Relaxed surfaces of HfZrC2 (P4/mmm)

Miller indices refer to the conventional cell with roughly a = 3.3 Å, c = 4.7 Å. A slab's termination, or an adsorbate's site, needn't be the most stable one. Unless it was free, the lattice is the bulk crystal's, which may come from another functional.

A (110) slab with CO added as an adsorbate (17 C, 8 Hf, 1 O and 8 Zr atoms), relaxed in r2SCAN with the first 16 atoms held:
34
Lattice="4.6762 4.6759 0 -4.6762 4.6759 0 0 0 22.0139" pbc="T T F"
C 0 0 6.29
C -2.338 2.338 6.252
C 2.338 2.338 6.252
Zr -2.338 4.676 6.308
C 0 4.676 6.29
Zr 2.338 4.676 6.308
Hf 0 2.338 6.363
Hf 0 7.014 6.363
Hf 0 0 8.599
Zr -2.338 2.338 8.607
C 0 2.338 8.582
Zr 2.338 2.338 8.607
C -2.338 4.676 8.577
Hf 0 4.676 8.599
C 2.338 4.676 8.577
C 0 7.014 8.582
Hf 0 2.337 10.901
Zr -2.337 4.676 10.863
Zr 2.337 4.676 10.861
Hf 0 7.014 10.901
C -2.338 2.347 10.961
C -4.668 4.676 10.954
C -0.007 4.676 10.956
C -2.338 7.005 10.96
Hf 0.082 4.677 13.134
Hf 4.596 4.676 13.132
C 0 2.338 13.235
Zr 2.338 2.418 13.179
C 2.339 4.676 13.244
Zr 2.338 6.935 13.179
C 0 7.015 13.235
C -2.336 4.677 13.431
C -2.341 4.676 14.744
O -2.342 4.676 15.926

A (110) slab with CO added as an adsorbate (17 C, 8 Hf, 1 O and 8 Zr atoms), relaxed in r2SCAN with the first 16 atoms held:
34
Lattice="4.6762 4.6759 0 -4.6762 4.6759 0 0 0 22.0139" pbc="T T F"
C 0 0 6.29
C -2.338 2.338 6.252
C 2.338 2.338 6.252
Zr -2.338 4.676 6.308
C 0 4.676 6.29
Zr 2.338 4.676 6.308
Hf 0 2.338 6.363
Hf 0 7.014 6.363
Hf 0 0 8.599
Zr -2.338 2.338 8.607
C 0 2.338 8.582
Zr 2.338 2.338 8.607
C -2.338 4.676 8.577
Hf 0 4.676 8.599
C 2.338 4.676 8.577
C 0 7.014 8.582
Hf 0.015 2.337 10.921
C -4.672 4.679 10.92
Zr -2.364 4.685 10.922
C 0.008 4.68 10.936
Zr 2.341 4.673 10.882
Hf -0.006 7.016 10.91
C 2.329 7.014 10.948
C 2.331 2.333 10.952
Hf 0.049 4.676 13.136
C -0.054 2.377 13.199
Hf 4.617 4.66 13.188
C -0.023 7.023 13.204
Zr 2.338 6.977 13.194
Zr 2.363 2.417 13.316
C -2.285 4.664 13.266
C 2.32 4.69 13.271
C -2.907 5.064 14.473
O -2.49 5.943 15.294

A (001) slab (4 C, 2 Hf and 2 Zr atoms), relaxed in r2SCAN with the first 4 atoms held:
8
Lattice="3.3064 0 0 0 3.3064 0 0 0 22.0143" pbc="T T F"
C 1.653 1.653 6.25
Hf 0 0 6.341
C 0 0 8.588
Zr 1.653 1.653 8.588
Hf 0 0 10.904
C 1.653 1.653 10.928
C 0 0 13.223
Zr 1.653 1.653 13.177

A (001) slab with CO added as an adsorbate (17 C, 8 Hf, 1 O and 8 Zr atoms), relaxed in r2SCAN with the first 16 atoms held:
34
Lattice="6.6128 0 0 0 6.6128 0 0 0 22.0143" pbc="T T F"
C 0 0 6.279
C 3.306 0 6.279
Zr 1.653 1.653 6.328
Zr 4.96 1.653 6.328
C 0 3.306 6.279
C 3.306 3.306 6.279
Zr 1.653 4.96 6.328
Zr 4.96 4.96 6.328
Hf 0 0 8.588
Hf 3.306 0 8.588
C 1.653 1.653 8.588
C 4.96 1.653 8.588
Hf 0 3.306 8.588
Hf 3.306 3.306 8.588
C 1.653 4.96 8.588
C 4.96 4.96 8.588
Zr 1.653 1.653 10.863
Zr 4.96 1.653 10.897
Zr 1.653 4.959 10.897
Zr 4.96 4.959 10.856
C 0.006 0.005 10.957
C 3.301 0.005 10.957
C 0.006 3.301 10.957
C 3.301 3.301 10.957
Hf 3.368 3.367 13.148
Hf 6.552 3.367 13.148
Hf 3.368 6.551 13.147
Hf 6.552 6.551 13.148
C 4.96 4.959 13.243
C 4.96 1.653 13.272
C 1.653 4.959 13.272
C 1.654 1.652 13.437
C 1.652 1.651 14.751
O 1.653 1.647 15.931
